Relaxed structures from a DFT study of these cases:
- tetrakis(dimethylamido)zirconium adsorbed on a full inhibitor layer of acetic acid (bound by AcOH → C2H3O2* + ½ H2; 7.4 per nm²) on bare W(110)
- the reaction Zr(NMe2)4 → C8H23N4Zr* + H* (by C-H scission; Zr(NMe2)4 = tetrakis(dimethylamido)zirconium) at a full inhibitor layer of acetic acid (bound by AcOH → C2H3O2* + ½ H2; 7.4 per nm²) on bare W(110)
- the reaction Zr(NMe2)4 → Zr(NMe2)3* + NMe2* (Zr(NMe2)4 = tetrakis(dimethylamido)zirconium) at a full inhibitor layer of acetic acid (bound by AcOH → C2H3O2* + ½ H2; 7.4 per nm²) on bare W(110)
- the reaction [C2H3O2]* + Zr(NMe2)4 → NMe2* + [C2H3O2]Zr(NMe2)3* (Zr(NMe2)4 = tetrakis(dimethylamido)zirconium) at a full inhibitor layer of acetic acid (bound by AcOH → C2H3O2* + ½ H2; 7.4 per nm²) on bare W(110)
- tetrakis(dimethylamido)zirconium adsorbed on a full inhibitor layer of acetic acid (bound by AcOH → C2H3O2* + ½ H2; 7.4 per nm²), less one molecule per cell, on bare W(110)
- the reaction Zr(NMe2)4 → C8H23N4Zr* + H* (by C-H scission; Zr(NMe2)4 = tetrakis(dimethylamido)zirconium) at a full inhibitor layer of acetic acid (bound by AcOH → C2H3O2* + ½ H2; 7.4 per nm²), less one molecule per cell, on bare W(110)
- the reaction Zr(NMe2)4 → Zr(NMe2)3* + NMe2* (Zr(NMe2)4 = tetrakis(dimethylamido)zirconium) at a full inhibitor layer of acetic acid (bound by AcOH → C2H3O2* + ½ H2; 7.4 per nm²), less one molecule per cell, on bare W(110)
- the reaction [C2H3O2]* + Zr(NMe2)4 → NMe2* + [C2H3O2]Zr(NMe2)3* (Zr(NMe2)4 = tetrakis(dimethylamido)zirconium) at a full inhibitor layer of acetic acid (bound by AcOH → C2H3O2* + ½ H2; 7.4 per nm²), less one molecule per cell, on bare W(110)

They can include metastable forms and reference structures, such as a clean host or a free molecule. Learned potentials proposed many of the starting structures, and made any amorphous part.

A slab (C30H57N4O22W84Zr), relaxed in r2SCAN+rVV10 with the first 42 atoms held:
198
Lattice="12.9382 0 0 -5.9863 11.47 0 0 0 32.5" pbc="T T F"
W 3.862 0.273 6
W 11.586 0.819 6
W 6.373 1.365 6
W 1.159 1.912 6
W 8.883 2.458 6
W 3.669 3.004 6
W -1.545 3.55 6
W 6.179 4.096 6
W 0.965 4.643 6
W 8.69 5.189 6
W 3.476 5.735 6
W -1.738 6.281 6
W 5.986 6.827 6
W 0.772 7.374 6
W 8.497 7.92 6
W 3.283 8.466 6
W -1.931 9.012 6
W 5.793 9.558 6
W 0.579 10.104 6
W -4.635 10.651 6
W 3.09 11.197 6
W 0 0 8.235
W 7.724 0.546 8.235
W 2.51 1.092 8.235
W 10.235 1.639 8.235
W 5.021 2.185 8.235
W -0.193 2.731 8.235
W 7.531 3.277 8.235
W 2.317 3.823 8.235
W 10.042 4.37 8.235
W 4.828 4.916 8.235
W -0.386 5.462 8.235
W 7.338 6.008 8.235
W 2.124 6.554 8.235
W -3.09 7.101 8.235
W 4.635 7.647 8.235
W -0.579 8.193 8.235
W 7.145 8.739 8.235
W 1.931 9.285 8.235
W -3.283 9.832 8.235
W 4.441 10.378 8.235
W -0.772 10.924 8.235
W -1.553 3.553 10.45
W -1.928 9.012 10.449
W 3.857 0.275 10.466
W 11.586 0.814 10.457
W 6.37 1.365 10.481
W 1.159 1.917 10.459
W 8.881 2.455 10.459
W 3.673 3.013 10.47
W 6.171 4.092 10.477
W 0.974 4.64 10.464
W 8.68 5.191 10.457
W 3.482 5.731 10.471
W -1.728 6.286 10.454
W 5.976 6.824 10.473
W 0.777 7.371 10.477
W 8.5 7.92 10.455
W 3.282 8.463 10.468
W 5.796 9.563 10.472
W 0.578 10.106 10.461
W -4.628 10.652 10.459
W 3.088 11.195 10.454
W -0.214 2.734 12.632
W 10.038 4.368 12.636
W 12.924 0.024 12.657
W 7.728 0.523 12.68
W 2.528 1.081 12.668
W 10.195 1.659 12.663
W 5.025 2.181 12.692
W 7.513 3.268 12.67
W 2.293 3.831 12.691
W -0.398 5.474 12.654
W 7.359 5.981 12.657
W 2.141 6.544 12.682
W -3.095 7.122 12.651
W 4.667 7.655 12.675
W -0.58 8.186 12.682
W 7.155 8.762 12.652
W 1.97 9.259 12.662
W -3.29 9.828 12.679
W 4.441 10.404 12.674
W -0.754 10.89 12.653
W 4.81 4.927 12.777
O 12.713 0.012 14.727
O 2.526 0.826 14.745
O 10.149 1.948 14.739
O -0.121 2.843 14.703
O 7.335 3.123 14.739
O 1.95 3.64 14.739
O 9.98 4.167 14.707
O 4.816 4.99 14.749
O -0.43 5.679 14.722
O 7.651 6.068 14.7
O -3.264 6.983 14.706
O 6.971 8.689 14.717
O 2.054 9.019 14.733
O -3.273 10.074 14.74
O 4.649 10.675 14.748
O -0.548 10.896 14.716
O 7.507 0.254 14.765
O 5.287 2.248 14.777
O 2.251 6.803 14.775
O -0.621 7.899 14.761
O 4.911 7.855 14.764
C 10.009 3.062 15.322
C 0.908 3.231 15.326
C 8.657 6.522 15.31
C -0.59 6.774 15.338
C 2.265 7.934 15.348
C 5.935 8.315 15.35
C -3.341 11.184 15.341
C 0.523 11.182 15.328
C 5.644 11.205 15.324
C 6.335 2.658 15.363
C 4.85 5.069 16.046
H 3.565 3.419 16.435
H 2.799 4.984 16.506
O 5.755 5.603 16.674
C 11.532 0.114 16.766
H 11.646 1.194 16.818
C 9.857 3.109 16.809
C 0.86 3.187 16.823
C 3.703 4.443 16.776
C 8.678 6.549 16.801
C -0.731 6.695 16.825
C 2.554 8.006 16.816
C 5.937 8.472 16.836
H 0.338 9.749 16.847
C 0.579 10.81 16.776
C -3.286 11.192 16.835
C 6.435 2.571 16.855
H 2.967 8.985 17.048
H 7.257 1.903 17.113
H 9.035 3.778 17.059
H -1.421 5.887 17.067
H 3.254 7.222 17.099
H 8.842 7.578 17.13
H 5.09 9.082 17.14
H 3.327 0.548 17.175
H 9.665 2.124 17.221
H 1.664 2.557 17.204
H -0.096 2.792 17.151
H 0.998 4.184 17.24
H 9.524 5.963 17.152
H 7.751 6.157 17.203
H -1.091 7.635 17.239
H 6.864 8.94 17.156
H -2.902 10.244 17.206
H 1.564 11.001 17.194
H 4.581 11.301 17.18
H -4.293 11.354 17.228
H 5.508 2.198 17.284
H 10.768 3.515 17.258
H 6.659 3.555 17.266
H 0.229 6.433 17.273
H 5.829 7.494 17.299
H 6.35 11.136 17.347
H -0.179 11.356 17.338
H 1.639 7.885 17.397
H 3.884 4.491 17.85
H 8.89 0.702 18.636
H 6.252 5.723 19.005
H 9.996 4.865 19.148
H 11.184 1.394 19.266
H 7.531 1.215 19.641
H 5.456 3.387 19.623
H -1.234 5.028 19.584
C 8.578 0.898 19.675
H -2.321 6.433 19.669
C -2.254 5.349 19.858
H 7.646 6.381 19.884
C 6.741 5.776 19.987
H 2.635 11.401 20.203
C 10.802 1.517 20.291
N 9.405 1.897 20.305
N 7.073 4.46 20.489
C 5.909 3.605 20.602
H 6.059 6.306 20.67
H 10.973 0.562 20.813
H 11.416 2.278 20.783
H 6.174 2.643 21.062
Zr 8.8 3.645 21.244
H 5.131 4.057 21.237
N -2.599 5.002 21.218
H -0.678 5.308 22.044
H -1.757 6.708 22.135
C -1.728 5.609 22.192
N 8.457 3.168 23.216
H -2.026 5.313 23.198
H 9.737 1.508 23.288
H 7.059 4.715 23.47
C 9.031 2.046 23.925
C 7.498 3.885 24.031
H 8.259 1.329 24.248
H 6.676 3.233 24.366
H 9.569 2.369 24.83
H 7.967 4.304 24.935

A slab (C30H57N4O22W84Zr), relaxed in r2SCAN+rVV10 with the first 42 atoms held:
198
Lattice="12.9382 0 0 -5.9863 11.47 0 0 0 32.5" pbc="T T F"
W 3.862 0.273 6
W 11.586 0.819 6
W 6.373 1.365 6
W 1.159 1.912 6
W 8.883 2.458 6
W 3.669 3.004 6
W -1.545 3.55 6
W 6.179 4.096 6
W 0.965 4.643 6
W 8.69 5.189 6
W 3.476 5.735 6
W -1.738 6.281 6
W 5.986 6.827 6
W 0.772 7.374 6
W 8.497 7.92 6
W 3.283 8.466 6
W -1.931 9.012 6
W 5.793 9.558 6
W 0.579 10.104 6
W -4.635 10.651 6
W 3.09 11.197 6
W 0 0 8.235
W 7.724 0.546 8.235
W 2.51 1.092 8.235
W 10.235 1.639 8.235
W 5.021 2.185 8.235
W -0.193 2.731 8.235
W 7.531 3.277 8.235
W 2.317 3.823 8.235
W 10.042 4.37 8.235
W 4.828 4.916 8.235
W -0.386 5.462 8.235
W 7.338 6.008 8.235
W 2.124 6.554 8.235
W -3.09 7.101 8.235
W 4.635 7.647 8.235
W -0.579 8.193 8.235
W 7.145 8.739 8.235
W 1.931 9.285 8.235
W -3.283 9.832 8.235
W 4.441 10.378 8.235
W -0.772 10.924 8.235
W -1.928 9.011 10.448
W 3.856 0.274 10.464
W 11.586 0.814 10.458
W 6.37 1.365 10.48
W 1.159 1.917 10.458
W 8.881 2.456 10.459
W 3.673 3.012 10.468
W -1.554 3.553 10.451
W 6.172 4.092 10.477
W 0.973 4.64 10.464
W 8.68 5.191 10.458
W 3.483 5.732 10.47
W -1.729 6.285 10.456
W 5.977 6.824 10.473
W 0.777 7.371 10.477
W 8.5 7.919 10.456
W 3.282 8.464 10.468
W 5.796 9.563 10.473
W 0.579 10.106 10.46
W -4.628 10.652 10.459
W 3.089 11.195 10.456
W -0.214 2.735 12.631
W 10.038 4.368 12.642
W -0.012 0.024 12.656
W 7.727 0.522 12.68
W 2.529 1.081 12.667
W 10.194 1.659 12.664
W 5.023 2.179 12.688
W 7.513 3.269 12.669
W 2.294 3.831 12.688
W -0.399 5.474 12.656
W 7.36 5.98 12.661
W 2.142 6.543 12.681
W -3.094 7.119 12.652
W 4.666 7.654 12.675
W -0.58 8.188 12.678
W 7.153 8.761 12.654
W 1.971 9.259 12.664
W -3.291 9.827 12.677
W 4.441 10.404 12.678
W -0.756 10.89 12.651
W 4.812 4.927 12.775
O 12.72 0.017 14.724
O 2.529 0.825 14.745
O 10.149 1.945 14.742
O -0.115 2.846 14.699
O 7.331 3.12 14.736
O 1.957 3.642 14.734
O 9.978 4.163 14.715
O 4.815 4.986 14.747
O -0.432 5.688 14.726
O 7.654 6.066 14.704
O -3.263 6.985 14.71
O 6.965 8.688 14.723
O 2.057 9.011 14.736
O -3.272 10.072 14.738
O -0.553 10.895 14.713
O 7.504 0.249 14.763
O 5.283 2.244 14.772
O 2.25 6.794 14.771
O -0.623 7.909 14.753
O 4.903 7.856 14.761
O 4.655 10.683 14.754
C 10.007 3.056 15.33
C 0.917 3.231 15.321
C 8.657 6.528 15.316
C -0.595 6.786 15.336
C 2.263 7.923 15.349
C -3.339 11.182 15.339
C 0.519 11.177 15.325
C 5.652 11.216 15.326
C 6.331 2.653 15.358
C 5.925 8.317 15.351
C 4.853 5.056 16.044
H 3.577 3.385 16.397
H 2.822 4.95 16.555
O 5.741 5.62 16.673
C 11.551 0.128 16.768
H 11.686 1.205 16.825
C 6.433 2.558 16.848
C 9.851 3.098 16.818
C 0.872 3.171 16.815
C 3.73 4.393 16.776
C 8.665 6.566 16.808
C -0.755 6.719 16.82
C 2.539 7.979 16.819
C 5.91 8.482 16.836
H 0.346 9.733 16.833
C 0.578 10.796 16.769
C -3.286 11.187 16.834
H -1.552 6.012 17.049
H 7.265 1.898 17.093
H -0.1 2.817 17.14
H 8.993 3.722 17.064
H 3.27 7.219 17.087
H -3.933 7.55 17.135
H 2.91 8.968 17.079
H 5.078 9.123 17.118
H 3.335 0.536 17.175
H 9.71 2.105 17.235
H 1.649 2.501 17.185
H 1.057 4.155 17.246
H 9.376 5.83 17.186
H 7.679 6.335 17.19
H -0.995 7.695 17.238
H 6.847 8.921 17.169
H -2.912 10.234 17.204
H 1.562 10.991 17.185
H 4.596 11.331 17.183
H -4.292 11.359 17.226
H 5.512 2.169 17.276
H 6.648 3.541 17.268
H 10.732 3.559 17.271
H 0.158 6.329 17.274
H 5.76 7.513 17.305
H 6.362 11.131 17.345
H -0.184 11.332 17.337
H 1.627 7.8 17.391
H 3.936 4.399 17.847
H 9.074 0.079 18.722
H -0.692 4.662 18.881
H 6.272 5.29 18.942
H 7.7 1.098 19.169
H -0.944 3.034 19.526
C 8.55 0.543 19.574
H 5.603 2.943 19.747
H 7.697 6.021 19.685
C -0.945 4.095 19.789
H -2.196 6.542 19.801
C 6.836 5.375 19.88
H 11.188 0.269 20.093
H 2.166 11.186 20.187
N 9.42 1.412 20.322
N -2.227 4.481 20.32
N 7.277 4.088 20.372
H -0.129 4.269 20.51
H 6.191 5.884 20.614
C 6.174 3.195 20.654
C -2.284 5.882 20.679
C 10.547 0.697 20.881
Zr 9.105 3.36 20.936
H 6.534 2.248 21.081
H 9.701 6.119 21.168
H 5.468 3.628 21.38
H -1.484 6.158 21.384
H 11.175 1.366 21.481
H 4.246 11.34 21.536
H -1.627 3.445 23.025
N 9.211 3.416 23.005
H 7.142 3.443 23.36
C 10.467 3.4 23.721
C 8.086 3.422 23.911
H 10.585 2.491 24.333
H 10.559 4.26 24.402
H 8.075 2.531 24.56
H 8.099 4.301 24.575

A slab (C30H57N4O22W84Zr), relaxed in r2SCAN+rVV10 with the first 42 atoms held:
198
Lattice="12.9382 0 0 -5.9863 11.47 0 0 0 32.5" pbc="T T F"
W 3.862 0.273 6
W 11.586 0.819 6
W 6.373 1.365 6
W 1.159 1.912 6
W 8.883 2.458 6
W 3.669 3.004 6
W -1.545 3.55 6
W 6.179 4.096 6
W 0.965 4.643 6
W 8.69 5.189 6
W 3.476 5.735 6
W -1.738 6.281 6
W 5.986 6.827 6
W 0.772 7.374 6
W 8.497 7.92 6
W 3.283 8.466 6
W -1.931 9.012 6
W 5.793 9.558 6
W 0.579 10.104 6
W -4.635 10.651 6
W 3.09 11.197 6
W 0 0 8.235
W 7.724 0.546 8.235
W 2.51 1.092 8.235
W 10.235 1.639 8.235
W 5.021 2.185 8.235
W -0.193 2.731 8.235
W 7.531 3.277 8.235
W 2.317 3.823 8.235
W 10.042 4.37 8.235
W 4.828 4.916 8.235
W -0.386 5.462 8.235
W 7.338 6.008 8.235
W 2.124 6.554 8.235
W -3.09 7.101 8.235
W 4.635 7.647 8.235
W -0.579 8.193 8.235
W 7.145 8.739 8.235
W 1.931 9.285 8.235
W -3.283 9.832 8.235
W 4.441 10.378 8.235
W -0.772 10.924 8.235
W 8.896 2.478 10.432
W -1.549 3.55 10.443
W -1.735 6.285 10.45
W 3.871 0.26 10.495
W 11.587 0.815 10.45
W 6.37 1.362 10.478
W 1.168 1.912 10.453
W 3.682 3.003 10.468
W 6.174 4.098 10.473
W 0.979 4.634 10.454
W 8.679 5.197 10.456
W 3.483 5.732 10.468
W 5.972 6.826 10.473
W 0.774 7.375 10.485
W 8.494 7.919 10.462
W 3.269 8.466 10.479
W -1.927 9.012 10.472
W 5.783 9.562 10.473
W 0.563 10.091 10.481
W -4.624 10.647 10.463
W 3.078 11.195 10.462
W 12.918 0.019 12.628
W 7.753 0.553 12.557
W 10.202 1.661 12.646
W -0.196 2.72 12.629
W 7.538 3.256 12.643
W 10.045 4.371 12.635
W -0.397 5.437 12.621
W 2.536 1.092 12.67
W 5.041 2.18 12.698
W 2.305 3.815 12.676
W 7.356 5.982 12.664
W 2.134 6.545 12.667
W -3.111 7.114 12.664
W 4.64 7.662 12.677
W -0.596 8.152 12.699
W 7.119 8.749 12.655
W 1.961 9.252 12.739
W -3.317 9.834 12.688
W 4.433 10.415 12.686
W 4.816 4.931 12.77
W -0.782 10.887 12.764
H 1.033 10.726 13.648
O 12.721 0.024 14.699
O 2.41 0.861 14.741
O 10.16 1.941 14.738
O -0.092 2.812 14.704
O 7.407 3.04 14.701
O 1.96 3.662 14.715
O 9.999 4.163 14.713
O 4.862 5.019 14.746
O -0.429 5.528 14.677
O 7.633 6.046 14.714
O -3.297 6.993 14.734
O 6.919 8.681 14.732
O 5.313 2.296 14.794
O 2.201 6.697 14.757
O -0.63 7.735 14.781
O 4.851 7.862 14.772
O -3.531 10.103 14.751
O 4.659 10.701 14.788
O 2.021 8.918 14.853
O -0.854 10.951 14.93
C 10.029 3.057 15.321
C 0.924 3.256 15.312
C 8.623 6.524 15.332
C -0.628 6.593 15.325
C -3.673 11.217 15.335
C 5.666 11.254 15.325
C 6.37 2.695 15.353
C 2.167 7.785 15.399
C 5.874 8.324 15.354
C 4.847 5.114 16.042
H -2.095 8.959 16.107
H 1.495 11.341 16.106
C -0.961 10.79 16.153
H 3.655 3.381 16.396
H 2.805 4.897 16.419
H 3.138 10.551 16.399
C 3.723 4.414 16.735
O 5.685 5.719 16.699
C 11.603 0.239 16.751
H 11.949 1.269 16.766
C 6.5 2.787 16.839
C 9.884 3.084 16.81
C 0.879 3.305 16.809
C -0.863 6.413 16.797
C 8.615 6.572 16.826
C 5.837 8.532 16.836
C -1.421 9.505 16.759
C 2.208 10.933 16.816
C -3.967 11.244 16.801
C 2.326 7.728 16.888
H -0.52 8.905 16.881
O 5.385 0.221 17.009
H 1.234 0.502 16.98
H -1.167 5.383 16.967
H 6.909 3.762 17.097
H 9.142 3.827 17.088
H 8.83 7.596 17.144
H 3.313 8.108 17.148
H 5.044 9.242 17.063
H -4.276 10.26 17.148
H 10.598 0.198 17.151
H 7.201 2.021 17.167
H 9.588 2.108 17.182
H 1.713 2.743 17.228
H -0.059 2.899 17.175
H 0.975 4.333 17.154
H 9.414 5.94 17.212
H 7.653 6.246 17.207
H -1.634 7.084 17.16
H 6.786 8.932 17.183
H 5.548 2.643 17.335
H 10.833 3.361 17.276
H 2.257 6.706 17.251
H 5.62 7.592 17.335
H 2.894 0.096 17.37
H 0.052 6.599 17.362
H 1.585 8.356 17.38
H 6.282 11.119 17.378
H -1.878 9.683 17.738
H 3.857 4.485 17.814
N 1.922 10.924 18.059
H 3.865 10.183 18.531
H 3.873 2.299 18.848
H -0.328 8.295 18.878
H 2.25 1.608 18.999
H 8.392 1.79 18.978
C 2.896 10.376 18.996
Zr 5.763 0.037 19.101
H 2.504 9.447 19.414
C 3.23 1.689 19.491
H 7.73 3.32 19.564
N 3.819 0.39 19.74
C 7.891 2.262 19.822
H 3.02 11.075 19.827
C -0.098 8.433 19.932
H -4.019 10.858 19.939
N 6.65 1.588 20.144
H 0.836 7.886 20.145
N 0.012 9.831 20.27
H 3.074 2.25 20.426
H -0.892 7.936 20.512
C -3.076 11.022 20.487
H 8.584 2.24 20.678
H -2.622 10.05 20.685
H 5.836 3.263 21.155
C 6.053 2.197 21.319
H 2.638 0.007 21.453
H 5.122 1.697 21.585
C 0.307 9.988 21.682
H 1.261 9.507 21.949
H 0.379 11.042 21.953
H 6.732 2.138 22.184
H -0.473 9.528 22.307

A slab (C30H57N4O22W84Zr), relaxed in r2SCAN+rVV10 with the first 42 atoms held:
198
Lattice="12.9382 0 0 -5.9863 11.47 0 0 0 32.5" pbc="T T F"
W 3.862 0.273 6
W 11.586 0.819 6
W 6.373 1.365 6
W 1.159 1.912 6
W 8.883 2.458 6
W 3.669 3.004 6
W -1.545 3.55 6
W 6.179 4.096 6
W 0.965 4.643 6
W 8.69 5.189 6
W 3.476 5.735 6
W -1.738 6.281 6
W 5.986 6.827 6
W 0.772 7.374 6
W 8.497 7.92 6
W 3.283 8.466 6
W -1.931 9.012 6
W 5.793 9.558 6
W 0.579 10.104 6
W -4.635 10.651 6
W 3.09 11.197 6
W 0 0 8.235
W 7.724 0.546 8.235
W 2.51 1.092 8.235
W 10.235 1.639 8.235
W 5.021 2.185 8.235
W -0.193 2.731 8.235
W 7.531 3.277 8.235
W 2.317 3.823 8.235
W 10.042 4.37 8.235
W 4.828 4.916 8.235
W -0.386 5.462 8.235
W 7.338 6.008 8.235
W 2.124 6.554 8.235
W -3.09 7.101 8.235
W 4.635 7.647 8.235
W -0.579 8.193 8.235
W 7.145 8.739 8.235
W 1.931 9.285 8.235
W -3.283 9.832 8.235
W 4.441 10.378 8.235
W -0.772 10.924 8.235
W 11.587 0.816 10.45
W 8.895 2.477 10.433
W -1.549 3.551 10.444
W 3.871 0.26 10.494
W 6.37 1.361 10.478
W 1.167 1.913 10.453
W 3.682 3.004 10.468
W 6.174 4.098 10.473
W 0.978 4.635 10.455
W 8.679 5.197 10.457
W 3.483 5.732 10.468
W -1.735 6.285 10.45
W 5.972 6.825 10.472
W 0.774 7.375 10.485
W 8.494 7.919 10.462
W 3.269 8.466 10.479
W -1.927 9.012 10.471
W 5.783 9.562 10.473
W 0.563 10.091 10.48
W -4.624 10.647 10.463
W 3.079 11.195 10.462
W 12.917 0.02 12.627
W 7.754 0.552 12.557
W 10.202 1.662 12.647
W -0.196 2.721 12.629
W 7.537 3.254 12.644
W 10.044 4.37 12.636
W -0.399 5.439 12.623
W 2.536 1.093 12.667
W 5.042 2.18 12.697
W 2.304 3.816 12.676
W 7.356 5.982 12.664
W 2.135 6.545 12.668
W -3.111 7.114 12.665
W 4.641 7.661 12.675
W -0.594 8.152 12.699
W 7.119 8.748 12.655
W 1.962 9.252 12.739
W -3.318 9.836 12.688
W 4.434 10.415 12.685
W 4.816 4.93 12.771
W -0.783 10.886 12.761
H 1.032 10.724 13.646
O 12.725 0.026 14.697
O 2.411 0.868 14.738
O 10.16 1.941 14.74
O -0.091 2.814 14.705
O 7.404 3.037 14.704
O 1.959 3.668 14.716
O 9.997 4.164 14.713
O 4.86 5.016 14.746
O -0.43 5.53 14.679
O 7.633 6.044 14.714
O -3.299 6.996 14.736
O 6.919 8.68 14.731
O 5.311 2.288 14.793
O 2.202 6.698 14.758
O -0.622 7.737 14.78
O 4.851 7.859 14.771
O -3.537 10.11 14.751
O 4.664 10.7 14.786
O 2.021 8.919 14.852
O -0.854 10.94 14.928
C 10.029 3.058 15.322
C 0.924 3.262 15.313
C 8.622 6.524 15.332
C -0.622 6.597 15.327
C -3.677 11.225 15.333
C 5.67 11.256 15.323
C 6.368 2.687 15.354
C 2.163 7.787 15.399
C 5.874 8.321 15.354
C 4.848 5.109 16.042
H -2.09 8.926 16.078
C -0.969 10.768 16.148
H 1.496 11.363 16.09
H 3.65 3.378 16.389
H 2.81 4.899 16.433
H 3.14 10.567 16.364
C 11.607 0.24 16.75
C 3.727 4.407 16.737
O 5.686 5.715 16.698
H 11.953 1.269 16.766
C 6.492 2.772 16.842
C 9.885 3.09 16.81
C 0.876 3.312 16.81
C -0.864 6.425 16.798
C 8.612 6.566 16.826
C 5.835 8.53 16.835
C -1.455 9.492 16.751
C 2.215 10.949 16.791
C -3.977 11.258 16.798
C 2.315 7.73 16.89
O 5.386 0.187 17.013
H 1.23 0.523 16.971
H -1.085 5.379 16.989
H -0.559 8.902 16.951
H 10.601 0.198 17.148
H 6.882 3.753 17.107
H 9.103 3.794 17.081
H -1.698 7.036 17.124
H 5.044 9.243 17.058
H -4.297 10.277 17.145
H 7.205 2.017 17.17
H 9.642 2.104 17.194
H 1.701 2.739 17.231
H -0.068 2.919 17.174
H 0.987 4.339 17.156
H 9.393 5.91 17.211
H 7.642 6.261 17.204
H 8.853 7.582 17.151
H 3.306 8.098 17.152
H 6.785 8.926 17.185
H 5.541 2.608 17.332
H 10.816 3.426 17.272
H 2.232 6.709 17.252
H 5.611 7.591 17.335
H 2.884 0.104 17.368
H 0.013 6.709 17.381
H 1.579 8.369 17.379
H 6.284 11.118 17.378
H -1.968 9.699 17.696
H 3.869 4.468 17.816
N 1.939 10.931 18.036
H 3.88 10.17 18.484
H 3.872 2.227 18.754
H 2.252 1.579 19.04
H 8.431 1.773 18.956
H -0.864 8.307 19.039
C 2.918 10.369 18.959
Zr -0.209 11.457 19.098
H 2.521 9.441 19.374
C 3.262 1.664 19.467
H 7.753 3.273 19.598
N 3.84 0.366 19.746
C 7.936 2.211 19.822
H 3.057 11.06 19.794
H 0.54 7.729 19.95
C -0.335 8.4 19.986
N 6.714 1.506 20.142
H -4.001 10.875 20.071
N 0.049 9.768 20.252
H 3.174 2.274 20.38
C -3.033 11.049 20.57
H 8.643 2.176 20.666
H -0.997 8.012 20.775
H -2.585 10.081 20.798
H 5.889 3.132 21.224
C 6.127 2.065 21.348
H 2.729 0.084 21.523
H 5.21 1.539 21.615
C 0.646 9.865 21.572
H 1.528 9.211 21.663
H 0.963 10.887 21.784
H 6.824 1.989 22.196
H -0.064 9.554 22.353
